Relaxed structures from a DFT study of interstitial H near the interface of amorphous SiO2 on amorphous InGaZnO4

They can include metastable forms and reference structures, such as a clean host or a free molecule. Learned potentials proposed many of the starting structures, and made any amorphous part.

A periodic cell (Ga40In40O300Si70Zn40), relaxed in HSE06:
490
Lattice="11 11 0 -11 11 0 0 0 26.3236" pbc="T T T"
O -6.23 10.325 -0.002
O 4.769 10.325 -0.002
Si -1.687 10.082 0.089
Si 9.313 10.082 0.089
O -3.377 9.969 0.174
O 7.623 9.969 0.174
O -1.246 11.555 0.4
O 9.754 11.555 0.4
O -4.284 12.901 0.41
O 6.716 12.901 0.41
O 1.556 7.499 0.523
O 1.556 18.499 0.523
Zn -2.155 2.157 0.586
Zn 0.434 5.811 0.593
Zn -2.155 13.158 0.586
O -6.352 14.765 0.558
O 4.648 14.765 0.558
Zn 0.434 16.811 0.593
O 2.172 2.509 0.721
Ga -4.724 11.161 0.717
Ga 6.276 11.161 0.717
O 2.173 13.509 0.721
O -8.848 10.463 0.813
O 2.152 10.463 0.813
In -5.607 5.804 0.916
In 5.393 5.804 0.916
O -1.473 6.057 0.991
O -1.473 17.057 0.991
O -4.353 7.46 1.113
O 6.647 7.46 1.113
O -1.004 9.051 1.165
O -1.004 20.051 1.165
In -2.384 7.609 1.871
Ga 0.93 8.72 1.922
In -2.384 18.609 1.871
Ga 0.93 19.72 1.922
Zn 2.995 3.88 1.98
Zn 2.995 14.88 1.98
O -1.95 3.226 2.178
O 1.046 4.736 2.192
In -9.091 12.012 2.197
In 1.909 12.012 2.197
O -1.95 14.226 2.178
O 1.046 15.736 2.192
O -4.956 10.779 2.476
O 6.044 10.779 2.476
O 4.318 5.41 2.675
Zn -6.388 9.388 2.742
Zn 4.612 9.388 2.742
O 4.318 16.41 2.675
O -8.281 8.468 2.848
O 2.719 8.468 2.848
Ga -0.313 3.609 2.865
Ga -0.313 14.609 2.865
O -0.027 7.487 3.091
O -10.252 10.257 3.118
O 0.748 10.257 3.118
O -0.027 18.487 3.091
O -5.012 13.836 3.194
O 5.988 13.836 3.194
O 0.436 2.003 3.304
O 0.436 13.003 3.304
O -7.492 10.94 3.356
O 3.508 10.94 3.356
O -7.881 13.535 3.441
O 3.119 13.535 3.441
Zn -3.147 13.496 3.465
Zn 7.853 13.496 3.465
O -2.838 8.555 3.651
O 8.162 8.555 3.651
Zn 3.66 6.993 3.759
Ga -5.454 15.507 3.8
Ga 5.546 15.507 3.8
Zn 3.66 17.993 3.759
O -3.99 5.609 3.926
Zn 0.8 5.905 3.905
Zn -3.591 10.305 3.853
Zn 7.409 10.305 3.853
O -3.99 16.609 3.926
Zn 0.8 16.905 3.905
In -5.967 12.201 4.021
In 5.033 12.201 4.021
Ga -8.767 9.856 4.165
Ga 2.233 9.856 4.165
O -2.451 11.845 4.239
O 8.55 11.845 4.239
O -5.862 8.213 4.277
O 5.138 8.213 4.277
O -0.645 4.523 4.499
O -0.645 15.523 4.499
In -0.368 0.622 4.649
In -0.368 11.622 4.649
In -1.051 8.168 4.775
In -1.051 19.168 4.775
O 2.414 6.136 4.943
Zn -4.161 7.398 4.854
Zn 6.839 7.398 4.854
O 2.414 17.136 4.943
Ga -8.448 13.202 5.173
Ga 2.552 13.202 5.173
O -4.837 10.889 5.269
O 6.163 10.889 5.269
In -2.591 4.945 5.376
O -9.27 11.559 5.396
O 1.73 11.559 5.396
In -2.591 15.945 5.376
O -6.245 15.576 5.462
O 4.755 15.576 5.462
O -3.707 14.171 5.596
O 7.293 14.171 5.596
O -8.38 9.015 5.715
O 2.621 9.015 5.715
O -0.459 9.844 5.715
O -0.459 20.844 5.715
O -2.412 6.958 5.821
O -2.412 17.958 5.821
O -6.753 12.877 5.904
O 4.247 12.877 5.904
Zn -5.94 9.316 5.985
Zn 5.06 9.316 5.985
O 0.185 7.02 6.106
O 0.185 18.02 6.106
O -0.896 1.865 6.305
O 1.862 3.56 6.255
Zn -0.133 3.658 6.334
Ga 3.144 4.977 6.294
O -0.896 12.865 6.305
O 1.862 14.56 6.255
Zn -0.133 14.658 6.334
Ga 3.144 15.977 6.294
In -3.073 12.26 6.359
In 7.927 12.26 6.359
Ga 1.887 7.529 6.525
Ga 1.887 18.529 6.525
Ga -5.357 14.529 6.746
Ga 5.643 14.529 6.746
O -4.768 7.956 6.971
O 6.232 7.956 6.971
O -1.554 4.793 7.284
In -9.006 10.488 7.256
In 1.994 10.488 7.256
O -1.554 15.793 7.284
O 2.988 6.379 7.454
Ga -0.988 6.629 7.51
O -2.827 10.522 7.455
O 8.173 10.522 7.455
O 2.988 17.379 7.454
Ga -0.988 17.629 7.51
Zn -0.962 9.831 7.594
O -6.756 10.155 7.567
O 4.244 10.155 7.567
Ga -6.504 11.976 7.647
Ga 4.496 11.976 7.647
O -4.878 12.842 7.605
O 6.122 12.842 7.605
Zn -0.962 20.831 7.594
O -4.416 4.914 7.685
O -4.416 15.914 7.685
Ga -3.473 8.859 7.897
Ga 7.527 8.859 7.897
O -7.014 14.89 7.902
O 3.986 14.89 7.902
O 1.585 8.624 8.188
O -8.265 12.263 8.173
O 2.735 12.263 8.173
O 1.585 19.624 8.188
Zn -0.644 1.659 8.338
O -1.784 8.13 8.256
Zn -0.644 12.659 8.338
O -1.784 19.13 8.256
Zn -5.297 6.632 8.399
Zn 5.703 6.632 8.399
O -10.691 10.984 8.448
O 0.309 10.984 8.448
O -2.521 13.233 8.444
O 8.479 13.233 8.444
Ga 2.387 3.02 8.462
Ga 2.387 14.02 8.462
Ga -3.038 4.033 8.602
Ga -3.038 15.033 8.602
O 0.555 3.259 8.74
O 0.555 14.259 8.74
O 0.361 6.166 8.788
O 0.361 17.166 8.788
In 2.292 6.971 9.406
Ga -4.202 12.492 9.4
Ga 6.798 12.492 9.4
In 2.292 17.971 9.406
O -6.647 7.642 9.505
O 4.353 7.642 9.505
O -4.155 9.13 9.602
O 6.845 9.13 9.602
Ga -0.218 4.682 9.662
In -6.253 9.624 9.712
In 4.747 9.624 9.712
O -5.979 11.718 9.675
O 5.021 11.718 9.675
Ga -0.218 15.682 9.662
Zn -6.179 15.087 9.826
Zn 4.821 15.087 9.826
O -2.052 4.888 9.928
O -4.383 14.309 9.93
O 6.617 14.309 9.93
O -2.052 15.888 9.928
Zn 0.918 9.644 9.991
Zn 0.918 20.644 9.991
O -7.888 14.016 10.254
O 3.113 14.016 10.254
O -4.698 6.142 10.435
O -4.698 17.142 10.435
O 3.497 5.559 10.571
O 3.497 16.559 10.571
O -8.144 10.123 10.748
O 2.856 10.123 10.748
O -3.341 11.728 10.829
O 7.659 11.728 10.829
In -2.659 9.703 10.901
In 8.341 9.703 10.901
O -0.698 10.348 10.857
O 10.302 10.348 10.857
In -7.843 12.12 11.01
In 3.156 12.12 11.01
O 1.39 7.993 11.099
O 1.39 18.993 11.099
Ga -3.062 5.835 11.22
Ga -3.062 16.835 11.22
O 0.535 4.967 11.326
Ga -6.215 6.734 11.319
Ga 4.785 6.734 11.319
O 0.535 15.967 11.326
O -1.225 2.499 11.447
O -1.225 13.499 11.447
Zn 2.371 4.284 11.528
Zn 2.371 15.284 11.528
O -2.01 7.261 11.68
O -2.01 18.261 11.68
In -3.253 13.652 11.812
In 7.747 13.652 11.812
Ga -0.407 0.89 11.861
Ga -0.407 11.89 11.861
O 1.291 1.578 11.999
O 1.291 12.578 11.999
O -6.249 8.483 12.068
O 4.751 8.482 12.068
In 0.135 6.901 12.353
O -5.266 13.495 12.357
O 5.734 13.495 12.357
In 0.135 17.901 12.353
Zn -0.427 3.831 12.623
O -3.39 4.626 12.574
Zn -0.427 14.831 12.623
O -3.39 15.626 12.574
In -8.299 8.908 12.733
In 2.701 8.908 12.733
O -3.425 9.483 12.811
O 7.575 9.483 12.811
O 4.578 5.706 13.075
O -7.377 12.135 13.075
O 3.623 12.135 13.075
O 4.578 16.706 13.075
O 2.203 6.853 13.388
O -1.061 11.033 13.425
O 9.939 11.033 13.425
O 2.203 17.853 13.388
O 2.47 4.167 13.459
Zn -2.484 7.898 13.531
Ga -5.24 9.193 13.531
Ga 5.76 9.193 13.531
Si -5.866 12.539 13.548
Si 5.134 12.539 13.548
O 2.47 15.167 13.459
Zn -2.484 18.898 13.531
O -0.744 5.489 13.66
O -0.592 8.375 13.705
O -5.06 11.13 13.673
O 5.94 11.13 13.673
O -0.744 16.489 13.66
O -0.592 19.375 13.705
O -9.623 10.116 13.764
O 1.377 10.116 13.764
Zn -3.08 11.194 13.762
Zn 7.92 11.194 13.762
Si 3.132 5.618 13.898
In -5.025 15.225 13.892
In 5.976 15.225 13.892
Si 3.132 16.618 13.898
In 1.924 2.06 14.002
O -2.756 13.09 14.009
In 1.924 13.06 14.002
O 8.244 13.09 14.009
O -0.125 2.679 14.153
Si -0.155 9.864 14.156
O -0.125 13.679 14.153
Si -0.155 20.864 14.156
O -4.321 7.775 14.417
O 6.679 7.775 14.417
O -6.905 9.217 14.521
O 4.095 9.217 14.521
O -5.863 13.545 14.782
O 5.138 13.545 14.782
Si -1.517 2.538 14.979
Si -1.517 13.538 14.979
Si -1.228 5.443 15.199
Si -1.228 16.443 15.199
O -2.329 6.634 15.42
O -2.329 17.634 15.42
O -1.895 4.015 15.54
O -4.633 5.314 15.518
O 3.431 5.636 15.486
O -1.895 15.015 15.54
O -4.633 16.314 15.518
O 3.431 16.636 15.486
Si -3.974 6.733 15.627
Si -3.974 17.733 15.627
O -0.632 10.012 15.715
O -0.632 21.012 15.715
O -8.878 12.996 15.973
O 2.122 12.996 15.973
O 0.046 5.678 16.145
Si -6.927 9.689 16.086
Si 4.073 9.689 16.086
O 0.046 16.678 16.145
O -1.264 1.535 16.215
O -1.264 12.535 16.215
O -5.609 10.598 16.29
O 5.391 10.598 16.29
O -8.239 10.506 16.519
O 2.761 10.506 16.519
O -3.096 10.773 16.482
O 7.904 10.773 16.482
Si -1.488 11 16.659
Si 9.512 11 16.659
Si 3.604 5.119 17.015
Si 3.604 16.119 17.015
O -4.324 7.394 17.054
O 6.676 7.395 17.054
O -6.753 8.454 17.095
O 4.247 8.454 17.095
Si -8.518 11.99 17.144
Si 2.482 11.99 17.144
O -6.601 14.739 17.075
O 4.399 14.739 17.075
Si -4.482 11.189 17.256
Si 6.518 11.189 17.256
O -4.683 12.786 17.413
O 6.317 12.786 17.413
O 2.107 4.964 17.634
Si 0.588 5.511 17.641
O 2.107 15.964 17.634
Si 0.588 16.511 17.641
Si -5.717 7.496 17.874
Si 5.283 7.495 17.874
Si -6.036 13.525 17.947
Si 4.964 13.525 17.947
O 4.471 6.112 17.961
O -7.206 12.415 18.013
O 3.794 12.415 18.013
O 4.472 17.112 17.961
O -1.064 10.755 18.187
O 9.936 10.755 18.187
O -9.72 11.916 18.221
O 1.28 11.916 18.221
O 0.559 6.996 18.29
O 0.559 17.996 18.29
O -0.391 4.54 18.495
O -0.391 15.54 18.495
O -4.528 10.534 18.734
O 6.472 10.534 18.734
Si -0.066 0.701 19.049
Si -0.066 11.701 19.049
O -0.903 2.064 19.285
O -5.251 8.077 19.321
O 5.749 8.077 19.321
O -0.903 13.064 19.285
O -5.652 14.087 19.423
O 5.348 14.087 19.423
O 2.594 8.109 19.602
O 2.594 19.109 19.602
Si 1.152 7.381 19.725
Si 1.152 18.381 19.725
Si -0.649 3.572 19.761
Si -0.649 14.572 19.761
Si -5.13 9.601 19.897
Si 5.87 9.601 19.897
O -6.656 9.955 20.323
O 4.343 9.955 20.323
O 3.12 3.996 20.46
O 0.168 8.394 20.507
O -10.717 11.026 20.464
O 0.283 11.026 20.464
O 3.12 14.996 20.46
O 0.168 19.394 20.507
O 1.352 6.027 20.569
O 1.352 17.027 20.569
O 0.654 3.52 20.701
O -1.887 4.098 20.685
O 0.654 14.52 20.701
Si -6.298 14.84 20.676
Si 4.702 14.84 20.676
O -1.887 15.098 20.685
O 5.259 5.351 20.87
Si -7.669 8.824 20.859
Si 3.331 8.824 20.859
O 5.259 16.351 20.87
Si 1.775 4.577 21.104
Si 1.775 15.577 21.104
O -4.276 9.774 21.246
O 6.724 9.774 21.246
Si 0.615 9.721 21.334
Si 0.615 20.721 21.334
O -6.95 7.657 21.737
O 4.05 7.657 21.737
O -8.815 9.58 21.709
O 2.185 9.58 21.709
O -6.027 13.999 22.027
O 4.973 13.999 22.027
Si -5.989 6.403 22.069
Si 5.011 6.403 22.069
Si -2.177 3.962 22.269
Si -2.177 14.962 22.269
O -4.526 6.954 22.422
O 6.474 6.955 22.422
O -3.453 14.023 22.532
O 7.547 14.023 22.532
O 1.914 4.734 22.698
O -0.165 9.808 22.723
O 1.914 15.734 22.698
O -0.165 20.808 22.723
O -2.102 8.034 22.834
Si -4.237 10.36 22.771
Si 6.763 10.36 22.771
O -2.101 19.034 22.834
O -4.915 11.824 22.877
O 6.085 11.824 22.877
O -0.845 3.43 23.007
O -2.464 5.409 22.991
Si -4.882 13.421 22.997
Si 6.118 13.421 22.997
O -0.845 14.43 23.007
O -2.464 16.409 22.991
O -2.657 10.6 23.078
O 8.343 10.6 23.078
Si -3.146 6.875 23.208
Si -3.146 17.875 23.208
O 4.365 5.571 23.329
O 4.365 16.571 23.329
Si -1.565 9.466 23.401
Si 9.435 9.466 23.401
O -4.889 9.356 23.83
O 6.111 9.357 23.83
Si 2.918 5.072 23.899
Si 2.918 16.072 23.899
O -5.212 13.881 24.518
O 5.788 13.881 24.518
Si -0.437 3.462 24.577
Si -0.437 14.462 24.577
O 2.365 6.357 24.733
O 2.366 17.357 24.733
O 0.732 2.38 24.832
O 2.965 3.709 24.787
O -3.416 6.913 24.815
O 0.732 13.38 24.832
O 2.965 14.709 24.787
O -3.416 17.913 24.815
O -1.317 9.411 24.986
O -1.317 20.411 24.986
O -8.17 9.097 25.076
O 2.83 9.097 25.076
O -8.023 11.936 25.102
O 2.977 11.936 25.102
O -0.115 4.952 25.171
O -0.116 15.952 25.171
O -1.867 3.194 25.329
O -1.867 14.194 25.329
Si 2.244 2.38 25.427
Si 2.244 13.38 25.427
In -2.303 5.278 25.642
In -4.81 8.453 25.623
In 6.19 8.453 25.623
In -2.303 16.278 25.642
Si 2.753 7.59 25.711
Si 2.753 18.59 25.711
Si -7.836 10.495 25.878
Si 3.164 10.495 25.878
Si -5.049 14.218 26.089
Si 5.951 14.218 26.089
O -6.695 7.291 26.187
O 4.305 7.291 26.187
O -4.127 4.558 26.314
O -4.127 15.558 26.314

A periodic cell (Ga40HIn40O300Si70Zn40, charge +1), relaxed in HSE06:
491
Lattice="11 11 0 -11 11 0 0 0 26.3236" pbc="T T T"
O -6.231 10.325 0.003
O 4.769 10.328 0
Si -1.684 10.087 0.093
Si 9.313 10.086 0.098
O -3.374 9.976 0.18
O 7.623 9.974 0.183
O -1.239 11.557 0.414
O 9.758 11.557 0.412
O -4.281 12.907 0.416
O 6.716 12.906 0.41
O 1.557 7.502 0.524
O 1.556 18.502 0.522
Zn -2.154 2.16 0.579
Zn 0.435 5.814 0.587
Zn -2.15 13.16 0.569
O -6.35 14.769 0.561
O 4.648 14.768 0.556
Zn 0.435 16.812 0.582
O 2.172 2.51 0.72
Ga -4.723 11.166 0.717
Ga 6.274 11.166 0.717
O 2.165 13.509 0.715
O -8.848 10.462 0.815
O 2.152 10.461 0.812
In -5.607 5.809 0.908
In 5.395 5.808 0.916
O -1.473 6.057 0.99
O -1.47 17.058 0.989
O -4.361 7.47 1.117
O 6.649 7.464 1.114
O -1.003 9.05 1.165
O -1.003 20.054 1.173
In -2.39 7.611 1.862
Ga 0.928 8.723 1.916
In -2.384 18.609 1.869
Ga 0.928 19.725 1.917
Zn 3.002 3.88 1.974
Zn 3.002 14.877 1.964
O -1.94 3.226 2.174
O 1.052 4.738 2.19
In -9.092 12.014 2.194
In 1.906 12.012 2.19
O -1.939 14.23 2.163
O 1.051 15.738 2.187
O -4.961 10.788 2.478
O 6.041 10.783 2.478
O 4.324 5.414 2.679
Zn -6.393 9.393 2.733
Zn 4.608 9.389 2.735
O 4.32 16.415 2.671
O -8.282 8.471 2.849
O 2.722 8.468 2.848
Ga -0.306 3.611 2.862
Ga -0.306 14.61 2.859
O -0.02 7.489 3.092
O -10.254 10.261 3.119
O 0.746 10.258 3.115
O -0.022 18.489 3.095
O -5.004 13.841 3.204
O 5.995 13.838 3.194
O 0.45 2.012 3.319
O 0.447 13.01 3.314
O -7.495 10.943 3.362
O 3.506 10.941 3.358
O -7.872 13.539 3.44
Zn -3.143 13.487 3.428
O 3.125 13.537 3.429
Zn 7.858 13.495 3.45
O -2.838 8.556 3.647
O 8.164 8.551 3.655
Zn 3.663 6.995 3.759
Zn -3.591 10.306 3.843
Zn 7.412 10.304 3.845
Ga -5.452 15.511 3.805
Ga 5.549 15.511 3.791
Zn 3.664 17.996 3.751
O -3.989 5.612 3.922
Zn 0.808 5.907 3.893
O -3.985 16.609 3.933
Zn 0.809 16.904 3.886
In -5.97 12.206 4.019
In 5.034 12.202 4.012
Ga -8.769 9.855 4.163
Ga 2.231 9.854 4.16
O 8.551 11.847 4.232
O -2.454 11.851 4.226
O -5.864 8.224 4.278
O 5.141 8.219 4.281
O -0.642 4.526 4.499
O -0.641 15.522 4.498
In -0.37 0.62 4.644
In -0.373 11.621 4.641
Zn -4.16 7.402 4.843
In -1.05 8.165 4.769
In -1.049 19.161 4.776
O 2.415 6.138 4.947
Zn 6.844 7.397 4.851
O 2.413 17.144 4.942
Ga -8.457 13.201 5.165
Ga 2.544 13.199 5.153
O -4.826 10.902 5.272
O 6.177 10.9 5.273
In -2.587 4.95 5.367
O -9.278 11.56 5.402
O 1.72 11.56 5.394
In -2.583 15.939 5.372
O -6.245 15.578 5.468
O 4.756 15.578 5.454
O -3.715 14.181 5.623
O 7.296 14.179 5.602
O -8.392 9.02 5.721
O 2.609 9.016 5.715
O -0.475 9.847 5.712
O -0.47 20.844 5.716
O -2.414 6.961 5.822
O -2.409 17.951 5.832
O -6.763 12.872 5.904
O 4.236 12.87 5.891
Zn -5.933 9.325 5.981
Zn 5.072 9.319 5.978
O 0.183 7.025 6.113
O 0.182 18.022 6.12
O -0.904 1.861 6.306
O 1.857 3.554 6.262
Zn -0.14 3.655 6.324
Ga 3.14 4.971 6.293
In -3.092 12.253 6.344
In 7.915 12.254 6.347
O -0.912 12.862 6.299
Zn -0.135 14.649 6.326
O 1.864 14.554 6.252
Ga 3.145 15.975 6.283
Ga 1.89 7.523 6.521
Ga 1.888 18.523 6.513
Ga 5.653 14.541 6.737
Ga -5.356 14.531 6.751
O -4.771 7.961 6.971
O 6.238 7.962 6.981
In 1.985 10.485 7.247
O -1.558 4.796 7.29
In -9.019 10.486 7.255
O -1.555 15.79 7.298
O 2.989 6.372 7.456
Ga -0.988 6.633 7.512
O -2.838 10.53 7.467
O 8.168 10.534 7.479
O 2.981 17.374 7.451
Ga -0.998 17.632 7.513
Zn -0.975 9.834 7.587
O -6.757 10.155 7.565
O 4.248 10.152 7.557
Ga -6.517 11.979 7.639
Ga 4.492 11.975 7.621
O -4.89 12.84 7.615
O 6.111 12.852 7.596
Zn -0.971 20.831 7.588
O -4.42 4.924 7.689
O -4.432 15.915 7.717
Ga -3.475 8.86 7.896
Ga 7.528 8.864 7.906
O -7.023 14.875 7.904
O 3.985 14.892 7.89
O 1.601 8.622 8.196
O -8.275 12.251 8.187
O 2.736 12.251 8.173
O 1.585 19.626 8.203
Zn -0.658 1.659 8.329
O -1.786 8.132 8.261
Zn -0.66 12.645 8.323
O -1.786 19.133 8.271
Zn -5.295 6.64 8.394
Zn 5.714 6.63 8.4
O 0.303 10.977 8.447
O 8.468 13.24 8.447
Ga 2.387 14.012 8.431
Ga 2.371 3.011 8.453
O -10.706 10.979 8.465
O -2.53 13.231 8.453
Ga -3.032 4.045 8.595
Ga -3.043 15.028 8.607
O 0.543 3.252 8.745
O 0.554 14.242 8.713
O 0.363 6.169 8.795
O 0.349 17.174 8.813
In 2.307 6.963 9.404
Ga -4.204 12.485 9.399
Ga 6.78 12.519 9.387
In 2.292 17.969 9.394
O -6.654 7.641 9.508
O 4.372 7.633 9.508
O -4.163 9.116 9.602
O 6.844 9.148 9.613
Ga -0.216 15.655 9.631
Ga -0.218 4.684 9.662
In -6.256 9.624 9.696
In 4.737 9.624 9.688
O -5.992 11.716 9.69
O 5.019 11.718 9.669
Zn -6.192 15.056 9.812
Zn 4.815 15.094 9.8
O -2.051 4.878 9.943
O -4.388 14.305 9.947
O 6.61 14.327 9.931
O -2.041 15.867 9.938
Zn 0.912 9.621 9.971
Zn 0.904 20.643 9.981
O 3.115 14.008 10.231
O -7.909 14.009 10.256
O -4.699 6.144 10.435
O -4.633 17.202 10.475
O 3.535 5.549 10.569
O 3.482 16.561 10.573
O 2.854 10.113 10.74
O -8.156 10.109 10.763
O -3.351 11.708 10.828
O 7.637 11.775 10.833
In -2.665 9.678 10.902
In 8.307 9.803 10.887
O -0.699 10.312 10.86
O 10.298 10.341 10.901
In -7.847 12.112 11.006
In 3.151 12.111 10.98
O 1.4 7.981 11.097
O 1.369 18.993 11.122
Ga -3.065 5.84 11.221
Ga -3.026 16.795 11.242
O 0.54 4.962 11.329
Ga -6.217 6.728 11.312
Ga 4.814 6.736 11.32
O 0.546 15.895 11.307
O -1.231 13.46 11.447
O -1.227 2.492 11.476
Zn 2.381 4.299 11.521
Zn 2.399 15.245 11.528
O -2.012 7.266 11.68
In -3.253 13.624 11.818
In 7.743 13.682 11.811
O -1.907 18.178 11.77
Ga -0.398 0.896 11.876
Ga -0.407 11.852 11.854
O 1.296 1.563 12.031
O 1.285 12.564 11.993
O -6.248 8.469 12.072
O 4.753 8.486 12.069
In 0.135 6.901 12.347
In 0.184 17.779 12.293
O -5.263 13.488 12.375
O 5.734 13.51 12.361
Zn -0.418 3.834 12.635
O -3.398 4.641 12.586
Zn -0.4 14.764 12.617
O -3.366 15.6 12.601
In -8.28 8.898 12.711
In 2.696 8.912 12.723
O -3.427 9.471 12.819
O 7.608 9.469 12.822
O 3.627 12.125 13.05
O 4.594 5.709 13.081
O -7.381 12.125 13.074
O 4.554 16.701 13.075
O 2.214 6.861 13.39
O -1.06 11.021 13.432
O 9.934 10.983 13.447
O 2.164 17.839 13.402
O 2.481 4.183 13.458
Zn -2.482 7.891 13.541
Ga -5.241 9.183 13.537
Ga 5.742 9.198 13.526
Si 5.13 12.538 13.535
O 2.455 15.15 13.459
Zn -2.579 18.819 13.475
O 5.943 11.125 13.645
Si -5.872 12.522 13.556
O -0.74 5.494 13.66
O -0.583 8.367 13.708
O -5.062 11.118 13.68
O -0.684 16.45 13.681
O -9.612 10.08 13.782
O 1.379 10.123 13.772
Zn -3.08 11.173 13.776
Zn 7.9 11.193 13.818
Si 3.147 5.634 13.903
In -5.036 15.202 13.888
In 5.958 15.225 13.898
Si 3.113 16.601 13.898
In 1.961 2.118 14.014
In 1.922 13.006 14.001
O -2.759 13.07 14.024
O 8.258 13.076 14.026
O -0.558 19.338 13.998
O -0.122 2.667 14.163
Si -0.153 9.854 14.167
O -0.121 13.654 14.17
Si -0.108 20.974 14.262
O -4.336 7.764 14.417
O 6.641 7.761 14.414
O -6.917 9.212 14.516
O 4.091 9.224 14.52
O -5.896 13.533 14.787
O 5.132 13.528 14.781
H -0.407 18.875 14.837
Si -1.515 2.557 14.993
Si -1.515 13.501 14.988
Si -1.227 5.46 15.199
Si -1.238 16.395 15.195
O -2.338 17.617 15.34
O -2.337 6.643 15.415
O -1.898 4.033 15.536
O -4.637 5.304 15.523
O 3.446 5.641 15.49
O -4.619 16.284 15.515
O 3.414 16.635 15.483
Si -3.985 6.728 15.63
O -1.887 14.981 15.563
Si -3.99 17.714 15.616
O -0.636 9.993 15.725
O -0.564 21.086 15.81
O -8.907 12.987 15.984
O 2.128 12.972 15.968
O 0.045 5.693 16.145
Si -6.934 9.684 16.084
Si 4.083 9.685 16.087
O -1.258 12.511 16.229
O -0.008 16.762 16.162
O -1.266 1.58 16.254
O -5.613 10.588 16.289
O 5.404 10.6 16.272
O -8.248 10.503 16.512
O 2.77 10.489 16.535
O -3.1 10.762 16.486
O 7.914 10.794 16.475
Si -1.491 10.977 16.675
Si 9.505 11.061 16.726
Si 3.608 5.123 17.022
Si 3.584 16.119 17.015
O -4.338 7.387 17.056
O 6.703 7.372 17.05
O -6.768 8.445 17.089
O 4.284 8.447 17.086
O -6.612 14.734 17.079
O 4.371 14.734 17.072
Si -8.53 11.983 17.153
Si 2.483 11.977 17.151
Si -4.487 11.182 17.258
Si 6.514 11.199 17.254
O -4.696 12.779 17.409
O 6.31 12.794 17.408
O 2.108 4.983 17.633
Si 0.589 5.532 17.643
O 2.075 15.976 17.613
Si 0.566 16.54 17.653
Si -5.732 7.492 17.877
Si 5.308 7.489 17.878
Si 4.954 13.53 17.948
O 4.491 6.109 17.963
O -7.219 12.41 18.017
O 3.795 12.408 18.017
Si -6.045 13.52 17.952
O 4.451 17.109 17.962
O -1.067 10.745 18.203
O -9.736 11.892 18.224
O 1.277 11.906 18.22
O 0.562 7.018 18.286
O 9.894 10.791 18.252
O 0.557 18.026 18.299
O -0.391 4.562 18.497
O -0.415 15.562 18.489
O -4.531 10.531 18.735
O 6.481 10.534 18.724
Si -0.066 0.723 19.092
Si -0.069 11.704 19.055
O -0.892 2.092 19.304
O -5.265 8.077 19.32
O 5.78 8.078 19.317
O -0.901 13.074 19.266
O -5.657 14.083 19.425
O 5.343 14.099 19.417
O 2.602 8.124 19.593
O 2.598 19.121 19.614
Si 1.158 7.402 19.722
Si 1.154 18.402 19.739
Si -0.645 3.604 19.772
Si -0.657 14.581 19.754
Si -5.129 9.599 19.901
Si 5.887 9.603 19.896
O -6.652 9.963 20.333
O 4.359 9.954 20.315
O 3.125 4.016 20.456
O 0.175 8.416 20.501
O 0.283 11.048 20.477
O -10.706 11.053 20.503
O 3.118 15.013 20.451
O 0.173 19.42 20.516
O 1.358 6.049 20.566
O 1.342 17.038 20.567
O 0.66 3.547 20.705
O -1.884 4.129 20.692
O 0.652 14.534 20.684
Si -6.295 14.844 20.68
Si 4.7 14.849 20.675
O -1.895 15.1 20.679
O 5.273 5.352 20.873
Si -7.662 8.832 20.873
Si 3.339 8.831 20.855
O 5.261 16.359 20.871
Si 1.784 4.601 21.105
Si 1.773 15.587 21.1
O -4.268 9.769 21.246
O 6.741 9.784 21.243
Si 0.623 9.737 21.338
Si 0.625 20.736 21.36
O -6.944 7.661 21.745
O 4.054 7.657 21.728
O -8.805 9.589 21.727
O 2.196 9.595 21.703
O -6.032 14.001 22.029
O 4.969 14.002 22.021
Si -5.985 6.405 22.075
Si 5.018 6.407 22.069
Si -2.177 3.976 22.275
Si -2.181 14.968 22.265
O -4.522 6.955 22.428
O 6.478 6.968 22.42
O -3.458 14.033 22.532
O 7.543 14.041 22.526
O 1.922 4.752 22.698
O -0.154 9.811 22.729
O 1.914 15.739 22.693
O -0.154 20.811 22.748
O -2.097 8.041 22.838
Si -4.229 10.363 22.768
Si 6.773 10.369 22.77
O -2.096 19.042 22.837
O -4.91 11.827 22.867
O 6.093 11.832 22.868
O -0.844 3.433 23.005
O -2.459 5.417 23.013
Si -4.883 13.423 22.997
Si 6.118 13.429 22.992
O -0.845 14.436 22.996
O -2.463 16.417 22.985
O -2.648 10.607 23.072
O 8.353 10.609 23.08
Si -3.142 6.886 23.218
Si -3.143 17.883 23.207
O 4.373 5.578 23.331
O 4.365 16.571 23.33
Si -1.558 9.474 23.402
Si 9.439 9.471 23.412
O -4.881 9.364 23.831
O 6.12 9.367 23.83
Si 2.926 5.077 23.902
Si 2.916 16.074 23.897
O -5.213 13.876 24.52
O 5.787 13.884 24.514
Si -0.434 3.463 24.574
Si -0.438 14.465 24.566
O 2.372 6.356 24.741
O 2.363 17.358 24.731
O 0.734 2.381 24.829
O 2.969 3.709 24.784
O -3.414 6.927 24.825
O 0.728 13.38 24.822
O 2.961 14.71 24.784
O -3.415 17.918 24.814
O -1.314 9.423 24.988
O -1.322 20.411 24.997
O -8.171 9.099 25.075
O 2.832 9.098 25.075
O -8.021 11.937 25.104
O 2.975 11.936 25.099
O -0.113 4.953 25.17
O -0.117 15.953 25.165
O -1.866 3.196 25.324
O -1.871 14.197 25.314
Si 2.246 2.382 25.424
Si 2.239 13.38 25.42
In -2.301 5.28 25.637
In -4.812 8.461 25.624
In 6.193 8.458 25.622
In -2.303 16.281 25.639
Si 2.756 7.594 25.714
Si 2.751 18.593 25.708
Si -7.836 10.496 25.878
Si 3.164 10.496 25.875
Si -5.049 14.221 26.089
Si 5.951 14.221 26.084
O -6.696 7.295 26.183
O 4.309 7.299 26.192
O -4.127 4.562 26.309
O -4.127 15.562 26.311
